Relaxed structures: BeZn3Se4

In BeZn3Se4, one Se atom in 16 was replaced by P, Cl or Sb. All runs used one cell of 32 atoms, in which the atoms and the lattice relaxed.

BeZn3Se4 (P-43m), relaxed in r2SCAN0:
{"group": "P-43m", "cell": {"a": 5.533}, "sites": [["Be", "1a", 0, 0, 0], ["Se", "4e", 0.2365, 0.2365, 0.7635], ["Zn", "3c", 0, 0.5, 0.5]]}

P substituting for Se in BeZn3Se4 (P-43m), 1 in 16, relaxed in r2SCAN:
{"group": "R3m", "cell": {"a": 15.625, "c": 9.567}, "sites": [["Be", "3a", 0, 0, 0.0082], ["Be", "9b", 0, 0.5, 0.9995], ["P", "3a", 0, 0, 0.233], ["Se", "9b", 0.079, 0.158, 0.9211], ["Se", "9b", 0.1668, 0.3336, 0.5707], ["Se", "9b", 0.1754, 0.0877, 0.5856], ["Se", "18c", 0.0084, 0.2534, 0.2557], ["Zn", "9b", 0.0831, 0.1662, 0.6663], ["Zn", "9b", 0.1559, 0.078, 0.3292], ["Zn", "18c", 0.0007, 0.2502, 0.0013]]}

P substituting for Se in BeZn3Se4 (P-43m), 1 in 16, relaxed in PBEsol:
{"group": "R3m", "cell": {"a": 15.531, "c": 9.509}, "sites": [["Be", "3a", 0, 0, 0.0072], ["Be", "9b", 0, 0.5, 0.9995], ["P", "3a", 0, 0, 0.2323], ["Se", "9b", 0.0788, 0.1576, 0.9212], ["Se", "9b", 0.1668, 0.3336, 0.5703], ["Se", "9b", 0.1757, 0.0878, 0.5856], ["Se", "18c", 0.0085, 0.2534, 0.256], ["Zn", "9b", 0.0831, 0.1662, 0.6662], ["Zn", "9b", 0.1559, 0.0779, 0.3292], ["Zn", "18c", 0.0007, 0.2502, 0.0014]]}

Cl substituting for Se in BeZn3Se4 (P-43m), 1 in 16, spin-polarized, relaxed in r2SCAN:
{"group": "R3m", "cell": {"a": 15.563, "c": 9.776}, "sites": [["Be", "3a", 0, 0, 0.9761], ["Be", "9b", 0.0021, 0.501, 0.0027], ["Cl", "3a", 0, 0, 0.1859], ["Se", "9b", 0.0805, 0.1609, 0.9158], ["Se", "9b", 0.167, 0.3341, 0.5698], ["Se", "9b", 0.177, 0.0885, 0.5941], ["Se", "18c", 0.008, 0.2508, 0.2555], ["Zn", "9b", 0.0844, 0.1687, 0.6671], ["Zn", "9b", 0.1614, 0.0807, 0.346], ["Zn", "18c", 0.0006, 0.2511, 0.003]]}

Cl substituting for Se in BeZn3Se4 (P-43m), 1 in 16, spin-polarized, relaxed in PBEsol:
{"group": "R3m", "cell": {"a": 15.527, "c": 9.672}, "sites": [["Be", "3a", 0, 0, 0.9826], ["Be", "9b", 0.0015, 0.5007, 0.0024], ["Cl", "3a", 0, 0, 0.1983], ["Se", "9b", 0.0798, 0.1597, 0.9181], ["Se", "9b", 0.1668, 0.3337, 0.5695], ["Se", "9b", 0.1767, 0.0883, 0.5931], ["Se", "18c", 0.0087, 0.2524, 0.2548], ["Zn", "9b", 0.0841, 0.1682, 0.6673], ["Zn", "9b", 0.1662, 0.0831, 0.343], ["Zn", "18c", 0.0002, 0.2507, 0.0016]]}

Cl substituting for Se in BeZn3Se4 (P-43m), 1 in 16, spin-polarized, relaxed in r2SCAN0:
{"group": "R3m", "cell": {"a": 15.484, "c": 9.793}, "sites": [["Be", "3a", 0, 0, 0.9707], ["Be", "9b", 0.0025, 0.5013, 0.0031], ["Cl", "3a", 0, 0, 0.1765], ["Se", "9b", 0.0808, 0.1616, 0.9139], ["Se", "9b", 0.1673, 0.3346, 0.5696], ["Se", "9b", 0.1778, 0.0889, 0.5946], ["Se", "18c", 0.0077, 0.2495, 0.2566], ["Zn", "9b", 0.0845, 0.169, 0.6665], ["Zn", "9b", 0.1562, 0.0781, 0.348], ["Zn", "18c", 0.0012, 0.2514, 0.0044]]}

Sb substituting for Se in BeZn3Se4 (P-43m), 1 in 16, relaxed in r2SCAN:
{"group": "R3m", "cell": {"a": 15.719, "c": 9.682}, "sites": [["Be", "3a", 0, 0, 0.9848], ["Be", "9b", 0.0005, 0.5003, 0.0017], ["Sb", "3a", 0, 0, 0.2327], ["Se", "9b", 0.08, 0.16, 0.9162], ["Se", "9b", 0.1668, 0.3337, 0.5698], ["Se", "9b", 0.177, 0.0885, 0.591], ["Se", "18c", 0.0088, 0.2558, 0.2545], ["Zn", "9b", 0.0839, 0.1678, 0.6643], ["Zn", "9b", 0.1714, 0.0857, 0.34], ["Zn", "18c", 0.0844, 0.4172, 0.6677]]}

Sb substituting for Se in BeZn3Se4 (P-43m), 1 in 16, relaxed in PBEsol:
{"group": "R3m", "cell": {"a": 15.625, "c": 9.621}, "sites": [["Be", "3a", 0, 0, 0.9837], ["Be", "9b", 0.0007, 0.5003, 0.0016], ["Sb", "3a", 0, 0, 0.232], ["Se", "9b", 0.0798, 0.1597, 0.9165], ["Se", "9b", 0.1668, 0.3337, 0.5695], ["Se", "9b", 0.1772, 0.0886, 0.5912], ["Se", "18c", 0.009, 0.2559, 0.2546], ["Zn", "9b", 0.0839, 0.1678, 0.6643], ["Zn", "9b", 0.1713, 0.0857, 0.3399], ["Zn", "18c", 0.0844, 0.4171, 0.6679]]}
